Relaxed structures: I-43m Li3NbO4(110) on F-43m CdS(110)

1 cell of Li3NbO4(110) on 2 of CdS(110), with [1-11] along [1-1-2]; the film is strained by −0.8% and −0.8% in the plane and +0.6% along its normal. The learned potential PET-MAD placed the film on the substrate, for up to three pairs of terminations. DFT then relaxed up to 6 Å on each side of the interface, with the rest of the substrate held and the rest of the film rigid, and the same atoms of each slab alone.

The interface (22 Cd, 36 Li, 12 Nb, 48 O and 22 S atoms), relaxed in r2SCAN+rVV10:
140
Lattice="4.1451 5.862 0 -4.1451 5.862 0 0 0 53.76" pbc="T T F"
S -2.065 7.452 6.604
S 2.08 7.452 6.604
Cd 0.007 0.443 7.252
Cd 0.007 6.305 7.252
Cd -2.067 2.965 8.701
Cd 2.078 2.965 8.701
S 0.005 4.418 8.87
S 0.005 10.28 8.87
S -2.069 7.373 10.841
S 2.076 7.373 10.841
Cd 0.003 0.048 10.935
Cd 0.003 5.91 10.935
Cd -2.073 2.931 12.946
Cd 2.073 2.931 12.946
S 0 4.396 12.946
S 0 10.258 12.946
Cd 0 0 15.018
Cd 0 5.862 15.018
S -2.073 7.327 15.018
S 2.073 7.327 15.018
Cd -2.073 2.931 17.091
Cd 2.073 2.931 17.091
S 0 4.396 17.091
S 0 10.258 17.091
Cd 0 0 19.163
Cd 0 5.862 19.163
S -2.073 7.327 19.163
S 2.073 7.327 19.163
Cd -2.073 2.931 21.236
Cd 2.073 2.931 21.236
S 0 4.396 21.236
S 0 10.258 21.236
Cd -0.023 5.908 23.25
Cd -4.13 5.863 23.306
S 2.082 7.323 23.305
S -2.091 7.372 23.313
Cd 2.018 3.077 25.331
S -0.082 4.469 25.346
Cd 2.105 8.722 25.441
S 0.049 10.224 25.351
Cd -0.097 6.409 26.941
Cd 0.062 0.098 27.268
S -2.184 7.562 27.415
S 2.089 7.31 27.515
O 0.056 11.537 29.486
Li -1.806 8.357 29.645
O 0.062 8.561 29.631
Li 2.329 5.998 29.678
Nb 0.063 10.053 30.626
O 2.248 4.243 30.806
Li 0.138 1.19 30.995
O -2.035 4.235 31.109
O -2.014 7.159 31.065
O 2.171 7.168 31.092
Li 0.151 7.261 31.063
Li 0.329 4.237 31.189
Nb -1.827 2.585 32.426
O 0.048 2.79 32.395
Li 2.096 5.649 32.419
O 0.035 5.698 32.379
Nb -1.851 5.901 32.414
Li -2.066 8.69 32.425
O 0.195 8.752 32.415
O 0.192 11.445 32.399
O -2.046 4.247 33.793
O 2.271 4.247 33.864
Li 0.265 4.255 33.883
O -1.965 7.089 33.869
O 2.186 7.267 33.882
Li 0.151 1.411 34.068
Li 0.146 7.089 34.058
Nb -0.008 10.111 34.09
Li 2.152 5.853 35.306
Li -1.991 8.51 35.305
O 0.126 8.695 35.312
O 0.127 11.525 35.313
O 0.125 2.833 35.471
O 0.128 5.666 35.47
Li -1.992 5.853 35.474
Li 2.154 8.51 35.477
Li 0.151 1.227 36.739
Nb -0.018 4.249 36.688
Li 0.145 7.273 36.735
O -1.879 4.248 36.896
O 2.17 7.116 36.935
O -1.968 7.249 36.935
Li 0.262 10.117 36.921
O 2.1 4.256 37.011
O 0.204 2.904 38.366
O 0.19 5.584 38.365
Li -2.112 5.655 38.364
Nb 2.315 5.914 38.365
Nb -1.825 8.45 38.366
O 0.034 8.669 38.365
Li 2.033 8.701 38.363
O 0.03 11.562 38.365
O 2.099 4.256 39.718
O -1.88 4.249 39.833
O 2.171 7.116 39.795
O -1.966 7.249 39.797
Li 0.262 10.116 39.806
Li 0.152 1.228 39.988
Nb -0.019 4.249 40.041
Li 0.146 7.272 39.992
O 0.126 2.833 41.26
O 0.127 5.663 41.261
Li -1.993 5.853 41.254
Li 2.154 8.51 41.253
Li 2.153 5.853 41.422
Li -1.991 8.51 41.426
O 0.125 8.695 41.419
O 0.128 11.528 41.418
Nb -0.012 10.112 42.643
Li 0.151 1.407 42.653
Li 0.154 7.092 42.654
Li 0.261 4.249 42.836
O -1.962 7.099 42.847
O 2.185 7.26 42.847
O -2.039 4.248 42.933
O 2.267 4.248 42.861
O 0.045 2.788 44.331
O -3.941 5.589 44.313
Li 2.095 5.644 44.301
O 0.044 5.708 44.331
Nb -1.836 5.91 44.292
Nb 2.309 8.447 44.294
Li -2.05 8.714 44.299
O 0.204 8.768 44.315
Li 0.354 4.246 45.493
O -2.024 4.247 45.625
O -1.999 7.167 45.65
O 2.148 7.188 45.649
Li 0.139 1.176 45.682
Li 0.137 7.317 45.682
O 2.241 4.247 45.938
Nb 0.11 10.107 46.148
Li 2.356 5.935 46.964
Li -1.79 8.417 46.965
O 0.037 8.601 47.17
O 0.041 11.613 47.17

The strained slab of I-43m Li3NbO4(110) alone (36 Li, 12 Nb and 48 O atoms), relaxed in r2SCAN+rVV10:
96
Lattice="4.1451 5.862 0 -4.1451 5.862 0 0 0 30.72" pbc="T T F"
O 0.038 8.617 6.557
O 0.038 11.624 6.557
Li 2.349 5.949 6.734
Li -1.796 8.43 6.733
Nb 0.099 10.121 7.58
O 2.244 4.259 7.791
Li 0.131 1.204 8.034
Li 0.131 7.313 8.034
O -2.031 4.259 8.099
O -2.004 7.181 8.069
O 2.141 7.199 8.069
Li 0.336 4.259 8.211
O 0.035 2.803 9.389
O -3.949 5.604 9.41
O 0.035 5.716 9.389
Li 2.092 5.662 9.417
Nb -1.847 5.919 9.423
Nb 2.298 8.461 9.423
Li -2.054 8.717 9.418
O 0.196 8.775 9.411
O -2.043 4.26 10.79
Li 0.256 4.26 10.881
O 2.266 4.259 10.861
O -1.964 7.106 10.874
O 2.182 7.275 10.874
Li 0.145 1.419 11.06
Li 0.146 7.101 11.058
Nb -0.014 10.121 11.082
Li 2.149 5.864 12.301
Li -1.995 8.521 12.3
O 0.122 8.706 12.307
O 0.123 11.536 12.308
O 0.121 2.843 12.466
O 0.125 5.676 12.465
Li -1.995 5.864 12.469
Li 2.151 8.521 12.472
Li 0.148 1.238 13.734
Nb -0.021 4.26 13.683
Li 0.142 7.284 13.73
O -1.882 4.259 13.891
O 2.166 7.127 13.93
O -1.972 7.26 13.93
Li 0.258 10.127 13.917
O 2.097 4.266 14.006
O 0.201 2.915 15.362
O 0.186 5.594 15.361
Li -2.115 5.666 15.36
Nb 2.312 5.925 15.36
Nb -1.828 8.461 15.361
O 0.031 8.68 15.36
Li 2.029 8.712 15.358
O 0.027 11.573 15.36
O 2.096 4.266 16.714
O -1.883 4.26 16.829
O 2.168 7.126 16.791
O -1.969 7.26 16.793
Li 0.259 10.127 16.801
Li 0.149 1.239 16.983
Nb -0.022 4.26 17.036
Li 0.143 7.283 16.988
Li -1.997 5.864 18.249
Li 2.15 8.521 18.248
O 0.122 2.844 18.255
O 0.123 5.674 18.257
Li 2.15 5.864 18.417
Li -1.994 8.521 18.421
O 0.121 8.705 18.414
O 0.125 11.538 18.413
Li 0.148 1.418 19.648
Li 0.15 7.103 19.649
Nb -0.015 10.122 19.638
Li 0.258 4.26 19.831
O -1.965 7.109 19.842
O 2.182 7.271 19.842
O -2.043 4.259 19.929
O 2.263 4.259 19.856
O 0.041 2.799 21.326
O -3.945 5.599 21.309
O 0.041 5.718 21.326
Li 2.091 5.654 21.297
Nb -1.84 5.921 21.288
Nb 2.306 8.458 21.29
Li -2.054 8.725 21.294
O 0.201 8.778 21.31
Li 0.35 4.257 22.488
O -2.027 4.257 22.62
O -2.002 7.178 22.645
O 2.145 7.199 22.645
Li 0.135 1.186 22.677
Li 0.133 7.327 22.677
O 2.238 4.258 22.933
Nb 0.106 10.118 23.143
Li 2.352 5.946 23.959
Li -1.794 8.428 23.96
O 0.034 8.612 24.166
O 0.037 11.624 24.165

The interface (22 Cd, 36 Li, 12 Nb, 48 O and 22 S atoms), relaxed in r2SCAN+rVV10:
140
Lattice="4.1451 5.862 0 -4.1451 5.862 0 0 0 53.76" pbc="T T F"
S -2.065 7.452 6.785
S 2.08 7.452 6.785
Cd 0.007 0.443 7.434
Cd 0.007 6.305 7.434
Cd -2.067 2.965 8.882
Cd 2.078 2.965 8.882
S 0.005 4.418 9.051
S 0.005 10.28 9.051
S -2.069 7.373 11.022
S 2.076 7.373 11.022
Cd 0.003 0.048 11.116
Cd 0.003 5.91 11.116
Cd -2.073 2.931 13.127
Cd 2.073 2.931 13.127
S 0 4.396 13.127
S 0 10.258 13.127
Cd 0 0 15.199
Cd 0 5.862 15.199
S -2.073 7.327 15.199
S 2.073 7.327 15.199
Cd -2.073 2.931 17.272
Cd 2.073 2.931 17.272
S 0 4.396 17.272
S 0 10.258 17.272
Cd 0 0 19.344
Cd 0 5.862 19.344
S -2.073 7.327 19.344
S 2.073 7.327 19.344
Cd -2.073 2.931 21.417
Cd 2.073 2.931 21.417
S 0 4.396 21.417
S 0 10.258 21.417
S -2.031 7.227 23.394
Cd 0.066 5.814 23.492
Cd 4.093 5.886 23.49
S 2.035 7.402 23.538
S 0.127 4.119 25.405
Cd -1.822 8.655 25.457
Cd 1.907 8.997 25.558
S -0.123 10.493 25.701
Cd 0.537 5.725 27.21
S -1.761 6.914 27.304
Cd -0.072 0.921 27.395
S 1.857 7.721 27.733
O 0.306 4.93 29.319
Li -1.584 5.191 29.419
Li -1.82 7.935 29.406
O 0.437 2.007 29.474
Nb 0.206 3.494 30.508
Li 0.595 6.382 30.642
O -1.64 3.598 30.755
O -1.68 6.498 30.781
Li 0.338 0.686 30.865
O 2.494 6.361 30.907
O -1.702 9.285 30.863
Li 0.62 9.316 30.982
O 0.489 2.115 32.229
O 0.515 4.783 32.219
Nb 2.613 5.097 32.207
O 0.36 7.852 32.202
Li 2.365 7.881 32.222
O 0.353 10.766 32.214
Li -1.802 4.881 32.265
Nb -1.511 7.661 32.251
O -1.732 9.257 33.596
O -1.571 3.43 33.698
O 2.49 6.259 33.691
O -1.659 6.422 33.65
Li 0.575 9.303 33.694
Nb 0.29 3.416 33.905
Li -3.712 6.252 33.87
Li 0.48 6.433 33.863
O 0.436 2.004 35.125
O 0.435 4.834 35.124
Li -1.682 5.019 35.117
Li 2.461 7.676 35.118
Li 2.463 5.019 35.289
Li -1.683 7.676 35.286
O 0.437 7.863 35.282
O 0.434 10.696 35.283
Li 0.454 6.256 36.547
Nb 0.292 9.28 36.5
Li -3.685 6.44 36.551
Li 0.571 3.412 36.733
O -1.659 6.28 36.747
O 2.479 6.413 36.747
O -1.569 9.28 36.708
O -1.736 3.411 36.823
O 0.339 1.967 38.177
Li 2.342 4.827 38.175
O 0.343 4.86 38.177
Nb -1.515 5.079 38.178
Nb 2.625 7.615 38.177
Li -1.802 7.874 38.176
O 0.499 7.945 38.177
O 0.514 10.625 38.178
O -1.736 3.411 39.53
Li 0.572 3.413 39.618
O -1.656 6.28 39.609
O 2.48 6.413 39.607
O -1.571 9.28 39.645
Li 0.455 6.257 39.804
Li -3.683 6.439 39.8
Nb 0.29 9.28 39.853
Li 2.463 5.019 41.065
Li -1.684 7.676 41.066
O 0.436 7.866 41.073
O 0.435 10.696 41.072
O 0.437 2.001 41.23
O 0.434 4.834 41.231
Li -1.682 5.019 41.238
Li 2.462 7.676 41.234
Nb 0.289 3.417 42.454
Li -3.716 6.251 42.47
Li 0.498 6.431 42.483
O 2.498 6.263 42.647
Li 0.573 9.296 42.639
O -1.572 3.429 42.654
O -1.663 6.408 42.692
O -1.729 9.254 42.75
O 0.501 2.125 44.133
O 0.533 4.794 44.125
Li -1.799 4.857 44.065
Nb 2.631 5.115 44.137
Nb -1.528 7.66 44.071
O 0.352 7.837 44.125
O 0.366 10.776 44.113
Li 2.389 7.917 44.163
Li 0.643 9.319 45.264
O 2.504 6.381 45.438
O -1.668 9.304 45.486
Li 0.297 0.769 45.593
O -1.648 3.572 45.619
Li 0.567 6.314 45.572
O -1.69 6.534 45.584
Nb 0.243 3.524 45.906
Li -1.588 5.126 46.745
Li -1.795 7.968 46.846
O 0.551 2.093 47
O 0.248 5.011 46.958

The strained slab of I-43m Li3NbO4(110) alone (36 Li, 12 Nb and 48 O atoms), relaxed in r2SCAN+rVV10:
96
Lattice="4.1451 5.862 0 -4.1451 5.862 0 0 0 30.72" pbc="T T F"
O 0.533 2.08 6.535
O 0.252 4.99 6.586
Li -1.804 7.945 6.665
Li -1.586 5.102 6.781
Nb 0.236 3.503 7.636
Li 0.295 0.732 7.928
O -1.65 3.556 7.922
O -1.706 6.517 7.948
Li 0.555 6.324 7.952
O -1.684 9.287 8.046
O 2.488 6.367 8.098
Li 0.625 9.301 8.246
O 0.488 2.107 9.404
O 0.524 4.782 9.421
Nb 2.618 5.1 9.395
O 0.337 7.827 9.406
Li 2.383 7.89 9.379
O 0.354 10.752 9.419
Li -1.806 4.849 9.465
Nb -1.544 7.652 9.458
O -1.672 6.398 10.838
O -1.734 9.24 10.785
O -1.579 3.417 10.882
O 2.494 6.248 10.886
Li 0.563 9.28 10.892
Li 0.482 6.42 11.039
Nb 0.282 3.407 11.085
Li -3.724 6.237 11.06
O 0.429 1.992 12.31
O 0.428 4.822 12.309
Li -1.689 5.007 12.302
Li 2.455 7.665 12.303
Li 2.457 5.007 12.474
Li -1.689 7.665 12.471
O 0.431 7.852 12.467
O 0.428 10.685 12.468
Li 0.448 6.244 13.732
Li -3.691 6.428 13.736
Nb 0.285 9.268 13.685
Li 0.564 3.401 13.919
O -1.666 6.268 13.932
O 2.472 6.402 13.932
O -1.576 9.269 13.893
O -1.742 3.4 14.008
O 0.333 1.955 15.362
O 0.337 4.848 15.362
Li 2.335 4.816 15.36
Nb -1.522 5.067 15.363
Nb 2.618 7.603 15.362
Li -1.809 7.862 15.362
O 0.492 7.934 15.363
O 0.507 10.613 15.364
O -1.743 3.4 16.716
Li 0.565 3.401 16.803
O -1.663 6.268 16.794
O 2.474 6.402 16.793
O -1.577 9.268 16.831
Li 0.449 6.245 16.99
Li -3.69 6.427 16.985
Nb 0.284 9.269 17.038
Li 2.456 5.007 18.25
Li -1.691 7.665 18.251
O 0.429 7.854 18.259
O 0.429 10.684 18.257
O 0.431 1.99 18.415
O 0.427 4.823 18.416
Li -1.689 5.008 18.423
Li 2.456 7.665 18.419
Nb 0.283 3.405 19.639
Li -3.723 6.239 19.655
Li 0.491 6.42 19.668
O -1.579 3.417 19.839
O 2.492 6.252 19.833
Li 0.567 9.284 19.824
O -1.67 6.397 19.877
O -1.736 9.243 19.935
Li -1.806 4.846 21.25
O 0.494 2.113 21.318
O 0.527 4.782 21.31
Nb 2.625 5.104 21.322
Nb -1.535 7.649 21.256
O 0.345 7.826 21.31
Li 2.382 7.905 21.348
O 0.359 10.764 21.298
Li 0.636 9.307 22.449
O 2.497 6.37 22.623
O -1.675 9.292 22.671
Li 0.29 0.757 22.778
O -1.655 3.561 22.804
Li 0.561 6.303 22.758
O -1.697 6.522 22.769
Nb 0.236 3.512 23.091
Li -1.595 5.114 23.93
Li -1.802 7.957 24.032
O 0.241 4.999 24.143
O 0.544 2.082 24.185
